Relaxed structures: P63/mmc MoSe2(0001) on R-3m Ba3As2O8(0001)

3 cells of MoSe2(0001) on 1 of Ba3As2O8(0001), with [01-10] along [1-210]; the film is strained by +0.3% and +0.3% in the plane and +0.2% along its normal. The learned potential PET-MAD placed the film on the substrate, for up to three pairs of terminations. DFT then relaxed up to 6 Å on each side of the interface, with the rest of the substrate held and the rest of the film rigid, and the same atoms of each slab alone.

The interface (6 As, 9 Ba, 12 Mo, 24 O and 24 Se atoms), relaxed in r2SCAN+rVV10:
75
Lattice="5.7519 0 0 -2.8759 4.9813 0 0 0 60.48" pbc="T T F"
Ba -2.872 4.979 7.563
O 2.861 0.076 7.99
O 4.256 2.444 7.998
O 1.511 2.469 8.001
As 2.876 1.66 8.591
O 2.876 4.978 10.019
Ba 0.002 3.325 10.077
O 2.876 1.651 10.287
As 0 0 11.712
O 0 1.603 12.268
O -1.488 4.18 12.268
O 1.488 4.18 12.268
Ba 2.876 1.66 12.836
Ba 0 3.321 14.483
O 1.388 0.801 15.051
O 4.364 0.801 15.051
O 2.876 3.378 15.051
As 0 0 15.631
O 0 3.321 17.062
Ba 2.876 1.66 17.193
O 0 0 17.325
As 0 3.321 18.756
O -1.388 2.519 19.336
O 1.388 2.519 19.336
O 0 4.924 19.336
Ba 0 0 19.904
Ba 2.876 1.66 21.551
O -0.001 1.722 22.11
O -1.385 4.123 22.112
O 1.387 4.121 22.114
As 0 3.321 22.667
O 2.873 1.655 24.129
Ba 0.003 0.006 24.308
O -0.002 3.316 24.356
As 2.877 1.662 25.823
O 1.547 0.798 26.418
O 4.292 0.944 26.415
O 2.793 3.248 26.411
Ba 0.002 3.324 26.817
Se 3.842 0.023 29.87
Se 0.966 1.669 29.871
Se -1.921 3.337 29.87
Mo 0.003 0.016 31.522
Mo 2.88 1.677 31.521
Mo 0.004 3.337 31.523
Se 3.838 0.016 33.174
Se 0.963 1.676 33.174
Se -1.914 3.337 33.174
Se 0.005 0.015 36.418
Se 2.881 1.675 36.418
Se 0.005 3.336 36.418
Mo 3.838 0.015 38.075
Mo 0.962 1.675 38.075
Mo -1.913 3.336 38.075
Se 0.004 0.015 39.731
Se 2.88 1.676 39.731
Se 0.004 3.336 39.731
Se 3.84 0.012 42.991
Se 0.965 1.673 42.991
Se -1.911 3.333 42.991
Mo 0.007 0.012 44.646
Mo 2.883 1.672 44.646
Mo 0.007 3.332 44.646
Se 3.841 0.011 46.302
Se 0.965 1.671 46.302
Se -1.911 3.332 46.302
Se 0.013 0.015 49.6
Se 2.889 1.675 49.6
Se 0.013 3.336 49.6
Mo 3.847 0.016 51.246
Mo 0.971 1.676 51.246
Mo -1.905 3.336 51.246
Se 0.014 0.016 52.897
Se 2.889 1.677 52.897
Se 0.014 3.337 52.897

The strained slab of P63/mmc MoSe2(0001) alone (12 Mo and 24 Se atoms), relaxed in r2SCAN+rVV10:
36
Lattice="5.7519 0 0 -2.8759 4.9813 0 0 0 38.4" pbc="T T F"
Se 3.852 0.012 7.686
Se 0.976 1.673 7.686
Se -1.9 3.333 7.686
Mo 0.017 0.012 9.338
Mo 2.893 1.673 9.338
Mo 0.017 3.333 9.338
Se 3.852 0.012 10.991
Se 0.976 1.672 10.991
Se -1.9 3.333 10.991
Se 0.013 0.014 14.251
Se 2.889 1.674 14.251
Se 0.013 3.334 14.251
Mo 3.847 0.013 15.908
Mo 0.971 1.674 15.908
Mo -1.905 3.334 15.908
Se 0.012 0.014 17.564
Se 2.888 1.674 17.564
Se 0.012 3.335 17.564
Se 3.849 0.011 20.824
Se 0.973 1.671 20.824
Se -1.903 3.332 20.824
Mo 0.015 0.01 22.479
Mo 2.891 1.671 22.479
Mo 0.015 3.331 22.479
Se 3.85 0.01 24.136
Se 0.974 1.67 24.136
Se -1.902 3.33 24.136
Se 0.021 0.013 27.433
Se 2.897 1.674 27.433
Se 0.021 3.334 27.433
Mo 3.855 0.014 29.079
Mo 0.979 1.675 29.079
Mo -1.897 3.335 29.079
Se 0.022 0.015 30.73
Se 2.898 1.675 30.73
Se 0.022 3.336 30.73
